Relaxed point defects in Si (Fd-3m)

Each is one defect in a periodic cell, named by the atoms that it adds and removes. Nearby atoms may have rearranged, and its site needn't be the most stable one. Unless it was free, the lattice is the bulk crystal's, which may come from another functional.

Se in place of one Si atom (SeSi127, charge +1, atomic moments summing to 0.3 μB), relaxed in r2SCAN:
128
Lattice="10.8886 -10.8886 0 10.8886 0 10.8886 0 -10.8886 10.8886" pbc="T T T"
Si 7.478 -6.117 2.047
Si 4.772 -3.41 2.047
Si 10.084 -8.717 2.141
Si 2.17 -0.806 2.141
Si 11.552 -12.95 3.421
Si 8.828 -10.226 3.42
Si 6.125 -7.487 3.404
Si 3.402 -4.764 3.404
Si 10.21 -11.568 4.773
Si 7.48 -8.841 4.772
Si 12.929 -8.848 4.772
Si 4.765 -6.124 4.762
Si 10.201 -6.119 4.772
Si 2.048 -3.408 4.772
Si 7.486 -3.403 4.763
Si 4.77 -0.687 4.772
Si 11.563 -15.654 6.132
Si 8.844 -12.933 6.129
Si 14.289 -12.928 6.13
Si 6.123 -10.215 6.132
Si 11.569 -10.208 6.134
Si 3.403 -7.486 6.125
Si 8.849 -7.488 6.13
Si 6.125 -4.764 6.125
Si 10.208 -14.289 7.489
Si 7.489 -11.569 7.489
Si 12.931 -11.57 7.49
Si 4.767 -8.839 7.485
Si 10.207 -8.846 7.49
Si 15.649 -8.847 7.489
Si 2.05 -6.122 7.485
Si 7.486 -6.124 7.484
Si 12.929 -6.128 7.489
Si 4.764 -3.403 7.484
Si 10.2 -3.405 7.485
Si 7.483 -0.688 7.485
Si 11.542 -18.362 8.834
Si 8.84 -15.646 8.846
Si 6.131 -12.937 8.847
Si 3.415 -10.235 8.835
Si 14.291 -15.649 8.851
Si 11.568 -12.928 8.851
Si 17.01 -12.93 8.851
Si 8.849 -10.21 8.851
Si 14.289 -10.207 8.851
Si 6.128 -7.486 8.851
Si 11.57 -7.488 8.851
Si 8.847 -4.767 8.851
Si 2.121 -8.767 10.12
Si 10.123 -0.766 10.111
Si 10.206 -16.997 10.207
Si 7.486 -14.291 10.213
Si 12.932 -14.287 10.207
Si 4.781 -11.572 10.208
Si 10.208 -11.569 10.21
Si 15.648 -11.571 10.206
Si 7.49 -8.845 10.207
Si 12.93 -8.847 10.21
Si 18.359 -8.845 10.207
Si 4.766 -6.122 10.203
Si 10.207 -6.129 10.206
Si 15.651 -6.126 10.212
Si 7.483 -3.406 10.203
Si 12.933 -3.418 10.207
Si 8.817 -18.345 11.547
Si 3.433 -12.96 11.547
Se 11.568 -21.098 11.567
Si 14.301 -18.365 11.6
Si 6.124 -15.653 11.573
Si 17.012 -15.653 11.584
Si 11.567 -15.641 11.57
Si 8.847 -12.93 11.571
Si 14.289 -12.928 11.572
Si 19.724 -12.941 11.599
Si 6.137 -10.21 11.57
Si 11.569 -10.208 11.572
Si 17.001 -10.206 11.57
Si 8.849 -7.488 11.572
Si 14.29 -7.487 11.571
Si 11.571 -4.776 11.57
Si 12.927 -16.997 12.932
Si 10.205 -14.287 12.934
Si 15.648 -14.288 12.932
Si 7.49 -11.572 12.934
Si 12.929 -11.569 12.931
Si 18.358 -11.566 12.931
Si 4.781 -8.851 12.932
Si 10.209 -8.848 12.931
Si 15.648 -8.844 12.934
Si 7.489 -6.129 12.932
Si 12.933 -6.129 12.933
Si 10.212 -3.42 12.931
Si 14.312 -21.08 14.31
Si 11.586 -18.352 14.311
Si 17.017 -18.372 14.3
Si 8.848 -15.653 14.292
Si 19.732 -15.656 14.3
Si 14.294 -15.649 14.3
Si 6.125 -12.929 14.292
Si 11.57 -12.93 14.293
Si 17.01 -12.934 14.299
Si 8.848 -10.207 14.294
Si 14.29 -10.21 14.293
Si 11.568 -7.487 14.293
Si 10.205 -11.572 15.649
Si 12.933 -8.844 15.649
Si 15.653 -17.013 15.655
Si 12.927 -14.291 15.654
Si 18.374 -14.292 15.655
Si 15.65 -11.567 15.653
Si 7.486 -8.85 15.653
Si 10.21 -6.127 15.653
Si 17.013 -21.093 17.021
Si 14.293 -18.372 17.018
Si 19.729 -18.37 17.012
Si 11.572 -15.652 17.021
Si 17.013 -15.653 17.018
Si 8.847 -12.93 17.014
Si 14.296 -12.937 17.012
Si 11.569 -10.209 17.003
Si 18.373 -17.013 18.376
Si 15.653 -14.293 18.376
Si 12.93 -11.57 18.356
Si 10.208 -8.847 18.356
Si 19.721 -21.071 19.721
Si 17.006 -18.369 19.735
Si 14.296 -15.66 19.735
Si 11.594 -12.945 19.721

Se in place of one Si atom (SeSi53, charge +1, atomic moments summing to 0.3 μB), relaxed in HSE06:
54
Lattice="8.1664 -8.1664 0 8.1664 0 8.1664 0 -8.1664 8.1664" pbc="T T T"
Si 4.766 -3.399 2.042
Si 7.364 -5.995 2.108
Si 2.17 -0.803 2.108
Si 8.835 -10.222 3.412
Si 6.111 -7.498 3.411
Si 3.404 -4.763 3.396
Si 7.491 -8.842 4.756
Si 4.763 -6.113 4.758
Si 10.205 -6.126 4.754
Si 2.053 -3.404 4.758
Si 7.477 -3.398 4.757
Si 4.767 -0.688 4.758
Si 8.824 -12.92 6.117
Si 6.128 -10.204 6.121
Si 11.566 -10.203 6.126
Si 3.413 -7.509 6.116
Si 8.848 -7.484 6.124
Si 6.13 -4.766 6.126
Si 2.108 -6.058 7.411
Si 7.414 -0.754 7.4
Si 7.485 -11.556 7.482
Si 4.777 -8.847 7.482
Si 10.208 -8.844 7.478
Si 7.489 -6.124 7.478
Si 12.921 -6.122 7.482
Si 4.764 -3.402 7.469
Si 10.211 -3.411 7.482
Se 8.843 -15.657 8.847
Si 6.098 -12.901 8.825
Si 3.432 -10.234 8.824
Si 8.847 -10.2 8.844
Si 6.133 -7.485 8.844
Si 11.563 -7.484 8.845
Si 8.849 -4.768 8.845
Si 11.579 -12.92 8.883
Si 14.28 -10.219 8.882
Si 10.203 -11.553 10.205
Si 7.487 -8.846 10.199
Si 12.917 -8.84 10.205
Si 4.78 -6.129 10.205
Si 10.211 -6.121 10.2
Si 7.493 -3.416 10.206
Si 11.586 -15.64 11.578
Si 8.858 -12.912 11.578
Si 14.289 -12.927 11.578
Si 6.127 -10.204 11.564
Si 11.571 -10.21 11.578
Si 8.848 -7.484 11.558
Si 12.931 -11.568 12.933
Si 10.205 -8.842 12.912
Si 7.491 -6.128 12.913
Si 14.282 -15.629 14.281
Si 11.566 -12.933 14.288
Si 8.87 -10.217 14.281

Se in place of one Si atom (SeSi53), relaxed in HSE06:
54
Lattice="8.1664 -8.1664 0 8.1664 0 8.1664 0 -8.1664 8.1664" pbc="T T T"
Si 4.758 -3.407 2.034
Si 7.331 -5.964 2.094
Si 2.195 -0.837 2.09
Si 8.851 -10.228 3.4
Si 6.107 -7.481 3.399
Si 3.399 -4.769 3.397
Si 7.485 -8.848 4.725
Si 10.197 -6.134 4.725
Si 4.751 -6.129 4.761
Si 2.039 -3.417 4.761
Si 7.475 -3.404 4.759
Si 4.76 -0.689 4.758
Si 8.818 -12.937 6.12
Si 6.127 -10.205 6.105
Si 11.56 -10.213 6.124
Si 3.395 -7.513 6.121
Si 8.841 -7.492 6.106
Si 6.12 -4.772 6.124
Si 2.079 -6.085 7.414
Si 7.419 -0.752 7.384
Si 7.469 -11.568 7.469
Si 4.765 -8.863 7.469
Si 10.2 -8.848 7.472
Si 7.485 -6.132 7.472
Si 12.922 -6.12 7.468
Si 4.753 -3.413 7.477
Si 10.213 -3.412 7.466
Si 6.084 -12.899 8.824
Si 3.432 -10.248 8.823
Si 8.836 -10.211 8.834
Si 6.121 -7.497 8.834
Si 11.565 -7.486 8.835
Si 8.847 -4.768 8.834
Se 8.828 -15.672 8.86
Si 11.56 -12.939 8.874
Si 14.281 -10.218 8.866
Si 10.19 -11.568 10.202
Si 7.476 -8.857 10.193
Si 12.922 -8.843 10.2
Si 4.765 -6.142 10.201
Si 10.207 -6.125 10.191
Si 7.49 -3.412 10.2
Si 11.576 -15.67 11.566
Si 8.829 -12.919 11.568
Si 14.285 -12.937 11.564
Si 6.117 -10.214 11.565
Si 11.563 -10.213 11.564
Si 8.842 -7.492 11.55
Si 12.925 -11.574 12.92
Si 10.2 -8.852 12.906
Si 7.481 -6.133 12.906
Si 14.281 -15.643 14.28
Si 11.556 -12.945 14.272
Si 8.857 -10.218 14.278

S in place of one Si atom (SSi127, charge +2), relaxed in r2SCAN:
128
Lattice="10.8886 -10.8886 0 10.8886 0 10.8886 0 -10.8886 10.8886" pbc="T T T"
Si 10.166 -8.808 2.089
Si 7.488 -6.128 2.051
Si 4.761 -3.4 2.051
Si 2.084 -0.724 2.092
Si 11.528 -12.936 3.411
Si 8.841 -10.249 3.41
Si 6.122 -7.489 3.401
Si 3.4 -4.766 3.401
Si 10.206 -11.571 4.791
Si 7.488 -8.835 4.761
Si 12.93 -8.846 4.79
Si 4.765 -6.123 4.761
Si 10.196 -6.128 4.76
Si 2.054 -3.401 4.761
Si 7.484 -3.405 4.76
Si 4.761 -0.693 4.761
Si 11.558 -15.653 6.127
Si 8.838 -12.939 6.137
Si 14.288 -12.928 6.129
Si 6.123 -10.22 6.126
Si 11.568 -10.208 6.143
Si 3.402 -7.486 6.12
Si 8.849 -7.489 6.128
Si 6.124 -4.764 6.12
Si 10.21 -14.289 7.492
Si 7.488 -11.567 7.492
Si 12.932 -11.572 7.492
Si 15.648 -8.85 7.491
Si 4.764 -8.833 7.485
Si 10.205 -8.844 7.492
Si 2.056 -6.125 7.485
Si 7.483 -6.122 7.478
Si 12.927 -6.128 7.491
Si 4.766 -3.405 7.478
Si 10.193 -3.403 7.485
Si 7.485 -0.695 7.484
Si 11.534 -18.37 8.843
Si 8.841 -15.648 8.845
Si 14.291 -15.646 8.847
Si 6.13 -12.936 8.845
Si 17.006 -12.93 8.847
Si 3.408 -10.243 8.843
Si 6.131 -7.486 8.847
Si 8.847 -4.77 8.847
Si 11.568 -12.928 8.852
Si 8.849 -10.209 8.852
Si 14.287 -10.208 8.853
Si 11.569 -7.489 8.853
Si 10.21 -16.991 10.21
Si 7.489 -14.288 10.212
Si 12.934 -14.286 10.205
Si 4.787 -11.567 10.211
Si 10.209 -11.568 10.209
Si 15.646 -11.574 10.205
Si 2.092 -8.797 10.164
Si 7.492 -8.843 10.205
Si 12.928 -8.849 10.21
Si 18.35 -8.849 10.21
Si 4.764 -6.125 10.191
Si 10.203 -6.13 10.205
Si 15.647 -6.129 10.212
Si 7.484 -3.404 10.191
Si 12.927 -3.425 10.21
Si 10.152 -0.734 10.162
Si 8.845 -18.374 11.537
Si 3.404 -12.932 11.537
S 11.571 -21.093 11.552
Si 14.3 -18.366 11.611
Si 6.124 -15.653 11.562
Si 17.012 -15.653 11.584
Si 11.57 -15.636 11.571
Si 8.85 -12.928 11.57
Si 14.288 -12.928 11.572
Si 19.725 -12.94 11.613
Si 6.142 -10.207 11.572
Si 11.568 -10.209 11.571
Si 16.994 -10.21 11.571
Si 8.849 -7.488 11.573
Si 14.287 -7.489 11.571
Si 11.567 -4.782 11.571
Si 12.931 -16.987 12.932
Si 10.206 -14.285 12.933
Si 15.647 -14.288 12.929
Si 7.493 -11.571 12.933
Si 12.928 -11.568 12.929
Si 18.345 -11.571 12.932
Si 4.791 -8.845 12.932
Si 10.209 -8.848 12.929
Si 15.645 -8.845 12.933
Si 7.489 -6.129 12.929
Si 12.932 -6.131 12.934
Si 10.206 -3.431 12.932
Si 14.297 -21.058 14.298
Si 11.607 -18.37 14.297
Si 17.02 -18.366 14.304
Si 8.849 -15.651 14.289
Si 19.725 -15.661 14.304
Si 14.299 -15.646 14.304
Si 6.127 -12.928 14.289
Si 11.571 -12.928 14.291
Si 17.004 -12.94 14.304
Si 8.849 -10.206 14.291
Si 14.288 -10.21 14.291
Si 11.566 -7.489 14.291
Si 10.205 -11.572 15.645
Si 12.933 -8.844 15.646
Si 15.654 -17.012 15.658
Si 12.928 -14.287 15.65
Si 18.371 -14.294 15.658
Si 15.646 -11.568 15.651
Si 7.49 -8.849 15.65
Si 10.209 -6.13 15.651
Si 17.013 -21.087 17.015
Si 14.298 -18.368 17.025
Si 19.727 -18.368 17.013
Si 11.578 -15.653 17.015
Si 17.012 -15.653 17.021
Si 8.847 -12.93 17.008
Si 14.297 -12.938 17.013
Si 11.568 -10.209 16.997
Si 18.373 -17.013 18.378
Si 15.652 -14.292 18.378
Si 12.928 -11.568 18.351
Si 10.209 -8.849 18.351
Si 19.729 -21.062 19.731
Si 17.006 -18.37 19.734
Si 14.295 -15.658 19.734
Si 11.602 -12.935 19.732

S in place of one Si atom (SSi127), relaxed in r2SCAN:
128
Lattice="10.8886 -10.8886 0 10.8886 0 10.8886 0 -10.8886 10.8886" pbc="T T T"
Si 7.481 -6.121 2.044
Si 4.767 -3.407 2.044
Si 10.094 -8.72 2.103
Si 2.162 -0.796 2.098
Si 11.571 -12.938 3.405
Si 8.84 -10.205 3.405
Si 6.127 -7.487 3.406
Si 3.402 -4.761 3.406
Si 10.208 -11.569 4.754
Si 7.486 -8.846 4.769
Si 12.931 -8.845 4.752
Si 4.763 -6.125 4.767
Si 10.205 -6.125 4.771
Si 2.043 -3.402 4.769
Si 7.485 -3.403 4.766
Si 4.763 -0.683 4.769
Si 11.565 -15.654 6.138
Si 8.848 -12.93 6.122
Si 14.287 -12.927 6.13
Si 6.123 -10.213 6.138
Si 11.57 -10.207 6.118
Si 3.402 -7.486 6.137
Si 8.85 -7.49 6.13
Si 6.124 -4.765 6.133
Si 10.203 -14.288 7.488
Si 7.488 -11.575 7.489
Si 12.927 -11.566 7.487
Si 4.754 -8.847 7.5
Si 10.211 -8.85 7.487
Si 15.649 -8.842 7.488
Si 2.041 -6.134 7.5
Si 7.487 -6.127 7.489
Si 12.934 -6.128 7.487
Si 4.761 -3.401 7.489
Si 10.206 -3.395 7.499
Si 7.494 -0.683 7.499
Si 8.838 -15.646 8.848
Si 6.13 -12.94 8.848
Si 11.566 -12.928 8.849
Si 8.848 -10.211 8.849
Si 14.29 -10.206 8.849
Si 11.571 -7.488 8.849
Si 11.543 -18.385 8.854
Si 14.29 -15.657 8.854
Si 17.016 -12.931 8.854
Si 3.393 -10.233 8.854
Si 6.12 -7.487 8.854
Si 8.846 -4.761 8.854
Si 10.189 -0.705 10.15
Si 10.198 -17.005 10.202
Si 7.483 -14.294 10.215
Si 12.928 -14.292 10.207
Si 4.772 -11.579 10.201
Si 10.206 -11.571 10.21
Si 15.652 -11.568 10.206
Si 2.052 -8.836 10.168
Si 7.485 -8.849 10.207
Si 12.931 -8.847 10.21
Si 18.369 -8.837 10.202
Si 4.752 -6.136 10.215
Si 10.21 -6.125 10.207
Si 15.654 -6.123 10.213
Si 7.495 -3.394 10.214
Si 12.94 -3.409 10.2
S 11.568 -21.103 11.543
Si 14.271 -18.395 11.594
Si 8.817 -18.342 11.552
Si 6.122 -15.654 11.585
Si 11.564 -15.652 11.569
Si 17.012 -15.654 11.589
Si 3.434 -12.96 11.551
Si 8.845 -12.932 11.573
Si 14.289 -12.928 11.569
Si 19.753 -12.913 11.591
Si 6.125 -10.213 11.568
Si 11.568 -10.209 11.573
Si 17.012 -10.203 11.567
Si 8.849 -7.488 11.569
Si 14.292 -7.485 11.572
Si 11.574 -4.765 11.568
Si 12.924 -17.009 12.934
Si 10.206 -14.292 12.932
Si 15.646 -14.286 12.935
Si 7.485 -11.571 12.933
Si 12.93 -11.57 12.932
Si 18.371 -11.561 12.933
Si 4.768 -8.853 12.934
Si 10.207 -8.847 12.932
Si 15.652 -8.845 12.932
Si 7.49 -6.131 12.935
Si 12.932 -6.125 12.932
Si 10.215 -3.407 12.933
Si 14.301 -21.099 14.295
Si 11.567 -18.361 14.298
Si 17.012 -18.378 14.296
Si 8.847 -15.656 14.295
Si 14.288 -15.653 14.297
Si 19.737 -15.652 14.295
Si 6.121 -12.93 14.294
Si 11.568 -12.93 14.295
Si 17.015 -12.928 14.294
Si 8.847 -10.209 14.295
Si 14.29 -10.208 14.295
Si 11.57 -7.487 14.295
Si 15.65 -17.015 15.651
Si 12.925 -14.294 15.655
Si 18.375 -14.291 15.651
Si 10.204 -11.573 15.656
Si 15.653 -11.567 15.654
Si 7.483 -8.852 15.655
Si 12.934 -8.843 15.656
Si 10.211 -6.124 15.654
Si 17.012 -21.096 17.028
Si 14.289 -18.376 17.011
Si 19.731 -18.372 17.009
Si 11.568 -15.653 17.028
Si 17.012 -15.654 17.014
Si 8.847 -12.93 17.024
Si 14.294 -12.935 17.009
Si 11.569 -10.209 17.011
Si 18.373 -17.013 18.373
Si 15.652 -14.293 18.373
Si 12.934 -11.574 18.36
Si 10.203 -8.843 18.361
Si 19.742 -21.074 19.737
Si 17.007 -18.367 19.736
Si 14.298 -15.66 19.735
Si 11.593 -12.926 19.735

S in place of one Si atom (SSi127, charge +1, atomic moments summing to 0.3 μB), relaxed in r2SCAN:
128
Lattice="10.8886 -10.8886 0 10.8886 0 10.8886 0 -10.8886 10.8886" pbc="T T T"
Si 7.481 -6.121 2.049
Si 4.768 -3.407 2.049
Si 10.122 -8.755 2.093
Si 2.134 -0.77 2.096
Si 11.553 -12.938 3.407
Si 8.841 -10.224 3.406
Si 6.124 -7.487 3.405
Si 3.402 -4.765 3.405
Si 10.21 -11.568 4.77
Si 7.486 -8.841 4.766
Si 12.929 -8.848 4.769
Si 4.764 -6.124 4.765
Si 10.201 -6.125 4.766
Si 2.048 -3.403 4.766
Si 7.486 -3.403 4.765
Si 4.764 -0.688 4.766
Si 11.562 -15.655 6.133
Si 8.845 -12.933 6.127
Si 14.289 -12.929 6.13
Si 6.123 -10.215 6.132
Si 11.569 -10.208 6.132
Si 3.402 -7.486 6.129
Si 8.848 -7.488 6.129
Si 6.125 -4.764 6.126
Si 10.207 -14.288 7.489
Si 7.489 -11.57 7.489
Si 12.931 -11.57 7.489
Si 4.759 -8.841 7.493
Si 10.207 -8.846 7.489
Si 15.648 -8.847 7.488
Si 2.048 -6.13 7.493
Si 7.485 -6.124 7.485
Si 12.93 -6.129 7.488
Si 4.765 -3.404 7.485
Si 10.201 -3.399 7.492
Si 7.489 -0.688 7.492
Si 11.538 -18.376 8.849
Si 8.84 -15.646 8.845
Si 6.131 -12.937 8.846
Si 3.401 -10.238 8.85
Si 14.291 -15.652 8.851
Si 11.568 -12.928 8.85
Si 17.012 -12.931 8.851
Si 8.849 -10.21 8.85
Si 14.289 -10.207 8.85
Si 6.126 -7.486 8.851
Si 11.57 -7.488 8.85
Si 8.846 -4.765 8.851
Si 10.203 -16.997 10.207
Si 7.486 -14.291 10.213
Si 12.931 -14.288 10.206
Si 4.781 -11.574 10.208
Si 10.208 -11.569 10.21
Si 15.649 -11.571 10.205
Si 2.067 -8.82 10.167
Si 7.489 -8.846 10.206
Si 12.93 -8.848 10.209
Si 18.358 -8.843 10.207
Si 4.758 -6.131 10.204
Si 10.206 -6.128 10.206
Si 15.651 -6.126 10.212
Si 7.491 -3.398 10.205
Si 12.935 -3.418 10.207
Si 10.174 -0.714 10.156
S 11.568 -21.096 11.546
Si 8.825 -18.353 11.546
Si 3.425 -12.952 11.547
Si 14.284 -18.382 11.602
Si 6.124 -15.654 11.573
Si 17.012 -15.654 11.586
Si 11.566 -15.642 11.57
Si 8.847 -12.93 11.571
Si 14.288 -12.928 11.571
Si 19.741 -12.924 11.601
Si 6.135 -10.211 11.57
Si 11.569 -10.208 11.571
Si 17.002 -10.206 11.569
Si 8.849 -7.488 11.571
Si 14.29 -7.487 11.571
Si 11.571 -4.775 11.569
Si 12.926 -16.998 12.933
Si 10.205 -14.288 12.934
Si 15.647 -14.287 12.932
Si 7.49 -11.572 12.934
Si 12.929 -11.568 12.931
Si 18.359 -11.565 12.932
Si 4.779 -8.851 12.932
Si 10.209 -8.848 12.931
Si 15.649 -8.844 12.933
Si 7.49 -6.13 12.932
Si 12.933 -6.128 12.933
Si 10.212 -3.419 12.932
Si 14.3 -21.081 14.297
Si 11.585 -18.365 14.297
Si 17.016 -18.373 14.299
Si 8.847 -15.652 14.293
Si 19.733 -15.656 14.299
Si 14.293 -15.649 14.299
Si 6.125 -12.93 14.293
Si 11.57 -12.929 14.293
Si 17.01 -12.933 14.299
Si 8.848 -10.207 14.293
Si 14.289 -10.209 14.293
Si 11.568 -7.488 14.293
Si 15.653 -17.013 15.654
Si 12.927 -14.291 15.653
Si 18.374 -14.292 15.654
Si 10.205 -11.573 15.651
Si 15.65 -11.567 15.652
Si 7.486 -8.851 15.653
Si 12.934 -8.843 15.651
Si 10.21 -6.127 15.652
Si 17.013 -21.093 17.021
Si 14.293 -18.373 17.016
Si 19.729 -18.37 17.011
Si 11.573 -15.652 17.021
Si 17.013 -15.653 17.017
Si 8.847 -12.93 17.018
Si 14.295 -12.937 17.011
Si 11.569 -10.208 17.004
Si 18.373 -17.013 18.375
Si 15.653 -14.293 18.375
Si 12.931 -11.571 18.356
Si 10.206 -8.846 18.356
Si 19.734 -21.068 19.735
Si 17.006 -18.369 19.734
Si 14.297 -15.659 19.734
Si 11.598 -12.931 19.735

P in place of one Si atom (PSi127, charge +1), relaxed in r2SCAN:
128
Lattice="10.8886 -10.8886 0 10.8886 0 10.8886 0 -10.8886 10.8886" pbc="T T T"
Si 10.215 -8.856 2.037
Si 7.491 -6.131 2.045
Si 4.758 -3.397 2.045
Si 2.034 -0.674 2.038
Si 11.548 -12.927 3.4
Si 8.85 -10.229 3.4
Si 6.125 -7.487 3.403
Si 3.402 -4.764 3.402
Si 10.207 -11.57 4.776
Si 7.491 -8.842 4.758
Si 12.931 -8.847 4.776
Si 4.765 -6.123 4.762
Si 10.204 -6.131 4.758
Si 2.047 -3.398 4.758
Si 7.485 -3.404 4.762
Si 4.759 -0.686 4.758
Si 11.563 -15.653 6.126
Si 8.843 -12.935 6.131
Si 14.291 -12.93 6.126
Si 6.125 -10.214 6.126
Si 11.569 -10.209 6.135
Si 3.403 -7.486 6.124
Si 8.848 -7.487 6.126
Si 6.125 -4.764 6.123
Si 10.209 -14.29 7.489
Si 7.488 -11.568 7.489
Si 12.932 -11.572 7.488
Si 4.761 -8.841 7.489
Si 10.206 -8.845 7.488
Si 15.65 -8.849 7.489
Si 2.048 -6.129 7.488
Si 7.485 -6.123 7.481
Si 12.929 -6.127 7.489
Si 4.766 -3.404 7.481
Si 10.203 -3.399 7.489
Si 7.489 -0.687 7.488
Si 8.844 -15.651 8.847
Si 14.292 -15.651 8.847
Si 6.128 -12.934 8.847
Si 17.012 -12.931 8.847
Si 6.127 -7.486 8.847
Si 8.847 -4.765 8.847
Si 11.551 -18.379 8.852
Si 11.569 -12.929 8.85
Si 3.398 -10.227 8.852
Si 8.849 -10.208 8.85
Si 14.29 -10.209 8.851
Si 11.569 -7.488 8.851
Si 10.21 -17.003 10.209
Si 7.488 -14.29 10.21
Si 12.933 -14.289 10.205
Si 4.775 -11.568 10.209
Si 10.209 -11.569 10.208
Si 15.651 -11.573 10.205
Si 2.04 -8.849 10.213
Si 7.489 -8.845 10.205
Si 12.929 -8.848 10.208
Si 18.363 -8.849 10.209
Si 4.761 -6.128 10.2
Si 10.205 -6.127 10.205
Si 15.65 -6.127 10.21
Si 7.489 -3.4 10.201
Si 12.929 -3.414 10.208
Si 10.21 -0.678 10.214
P 11.57 -21.097 11.565
Si 8.853 -18.382 11.552
Si 14.29 -18.377 11.591
Si 6.125 -15.653 11.566
Si 17.013 -15.653 11.577
Si 11.569 -15.644 11.571
Si 3.396 -12.924 11.552
Si 8.849 -12.929 11.57
Si 14.29 -12.929 11.571
Si 19.737 -12.929 11.592
Si 6.134 -10.208 11.571
Si 11.569 -10.209 11.571
Si 17.004 -10.209 11.571
Si 8.849 -7.488 11.571
Si 14.289 -7.488 11.57
Si 11.568 -4.773 11.571
Si 12.931 -17.001 12.931
Si 10.207 -14.289 12.932
Si 15.649 -14.289 12.929
Si 7.489 -11.571 12.932
Si 12.93 -11.569 12.929
Si 18.361 -11.571 12.931
Si 4.778 -8.846 12.931
Si 10.209 -8.848 12.929
Si 15.65 -8.845 12.932
Si 7.489 -6.128 12.929
Si 12.932 -6.128 12.932
Si 10.207 -3.417 12.931
Si 14.287 -21.076 14.288
Si 11.59 -18.38 14.288
Si 17.017 -18.37 14.299
Si 8.848 -15.653 14.291
Si 19.731 -15.657 14.298
Si 14.296 -15.649 14.298
Si 6.125 -12.93 14.291
Si 11.57 -12.929 14.292
Si 17.009 -12.935 14.298
Si 8.849 -10.208 14.292
Si 14.29 -10.209 14.292
Si 11.568 -7.488 14.292
Si 10.206 -11.572 15.649
Si 12.933 -8.845 15.649
Si 15.654 -17.012 15.655
Si 12.929 -14.289 15.651
Si 18.373 -14.293 15.655
Si 15.65 -11.569 15.651
Si 7.489 -8.848 15.651
Si 10.209 -6.128 15.651
Si 17.013 -21.092 17.014
Si 14.295 -18.371 17.02
Si 19.732 -18.371 17.013
Si 11.574 -15.653 17.014
Si 17.013 -15.653 17.018
Si 8.847 -12.931 17.013
Si 14.295 -12.935 17.013
Si 11.569 -10.209 17.006
Si 18.374 -17.013 18.376
Si 15.653 -14.292 18.376
Si 12.93 -11.569 18.362
Si 10.209 -8.848 18.362
Si 19.74 -21.079 19.741
Si 17.011 -18.372 19.735
Si 14.294 -15.656 19.735
Si 11.587 -12.926 19.741

P in place of one Si atom (PSi127, atomic moments summing to 0.2 μB), relaxed in r2SCAN:
128
Lattice="10.8886 -10.8886 0 10.8886 0 10.8886 0 -10.8886 10.8886" pbc="T T T"
Si 10.201 -8.836 2.027
Si 7.489 -6.128 2.039
Si 4.762 -3.399 2.039
Si 2.051 -0.69 2.027
Si 11.558 -12.926 3.398
Si 8.853 -10.219 3.397
Si 6.129 -7.485 3.403
Si 3.405 -4.76 3.403
Si 10.207 -11.571 4.766
Si 7.494 -8.842 4.756
Si 12.933 -8.844 4.765
Si 4.767 -6.122 4.759
Si 10.205 -6.133 4.756
Si 2.046 -3.395 4.756
Si 7.485 -3.403 4.759
Si 4.756 -0.684 4.755
Si 11.565 -15.652 6.129
Si 8.845 -12.933 6.13
Si 14.289 -12.927 6.126
Si 6.126 -10.212 6.129
Si 11.569 -10.208 6.127
Si 3.406 -7.483 6.127
Si 8.85 -7.488 6.126
Si 6.126 -4.764 6.126
Si 10.207 -14.289 7.488
Si 7.488 -11.571 7.489
Si 12.931 -11.569 7.486
Si 4.756 -8.843 7.492
Si 10.208 -8.846 7.486
Si 15.651 -8.845 7.488
Si 2.046 -6.133 7.492
Si 7.488 -6.126 7.481
Si 12.932 -6.127 7.488
Si 4.764 -3.401 7.481
Si 10.205 -3.394 7.492
Si 7.494 -0.684 7.492
Si 14.292 -15.652 8.848
Si 17.014 -12.93 8.848
Si 6.126 -7.486 8.848
Si 8.848 -4.763 8.848
Si 11.55 -18.383 8.86
Si 8.842 -15.65 8.851
Si 6.128 -12.936 8.851
Si 11.568 -12.929 8.851
Si 3.395 -10.227 8.86
Si 8.849 -10.209 8.851
Si 14.291 -10.207 8.85
Si 11.57 -7.487 8.851
Si 10.203 -17.007 10.206
Si 7.486 -14.291 10.21
Si 12.93 -14.291 10.206
Si 4.771 -11.574 10.206
Si 10.207 -11.57 10.209
Si 15.653 -11.569 10.205
Si 2.034 -8.854 10.217
Si 7.486 -8.847 10.206
Si 12.932 -8.845 10.208
Si 18.369 -8.841 10.206
Si 4.758 -6.131 10.203
Si 10.209 -6.124 10.205
Si 15.653 -6.125 10.209
Si 7.493 -3.396 10.203
Si 12.936 -3.408 10.206
Si 10.215 -0.675 10.215
P 11.568 -21.098 11.579
Si 8.845 -18.371 11.559
Si 14.285 -18.38 11.592
Si 6.124 -15.653 11.574
Si 17.013 -15.653 11.578
Si 11.566 -15.65 11.571
Si 3.406 -12.932 11.558
Si 8.846 -12.931 11.573
Si 14.29 -12.928 11.57
Si 19.742 -12.924 11.592
Si 6.128 -10.212 11.571
Si 11.569 -10.208 11.572
Si 17.01 -10.204 11.571
Si 8.85 -7.488 11.57
Si 14.292 -7.485 11.573
Si 11.573 -4.767 11.571
Si 12.929 -17.005 12.931
Si 10.205 -14.291 12.931
Si 15.649 -14.288 12.93
Si 7.487 -11.572 12.931
Si 12.93 -11.569 12.931
Si 18.366 -11.568 12.93
Si 4.772 -8.848 12.931
Si 10.208 -8.847 12.931
Si 15.652 -8.843 12.931
Si 7.489 -6.128 12.93
Si 12.934 -6.125 12.931
Si 10.21 -3.411 12.93
Si 14.286 -21.086 14.285
Si 11.58 -18.378 14.286
Si 17.015 -18.372 14.298
Si 8.846 -15.656 14.292
Si 14.293 -15.651 14.297
Si 19.734 -15.654 14.297
Si 6.121 -12.931 14.292
Si 11.568 -12.93 14.294
Si 17.012 -12.932 14.297
Si 8.848 -10.209 14.294
Si 14.291 -10.207 14.294
Si 11.571 -7.486 14.293
Si 15.653 -17.013 15.654
Si 12.929 -14.289 15.652
Si 18.374 -14.292 15.654
Si 10.205 -11.572 15.653
Si 15.65 -11.568 15.652
Si 7.488 -8.848 15.652
Si 12.933 -8.844 15.653
Si 10.209 -6.128 15.652
Si 17.012 -21.093 17.018
Si 14.294 -18.372 17.018
Si 19.734 -18.373 17.017
Si 11.572 -15.654 17.018
Si 17.013 -15.653 17.02
Si 8.846 -12.932 17.017
Si 14.293 -12.932 17.017
Si 11.569 -10.209 17.012
Si 18.375 -17.014 18.376
Si 15.652 -14.291 18.376
Si 12.931 -11.57 18.366
Si 10.208 -8.846 18.367
Si 19.744 -21.079 19.748
Si 17.01 -18.37 19.739
Si 14.296 -15.656 19.739
Si 11.587 -12.922 19.748
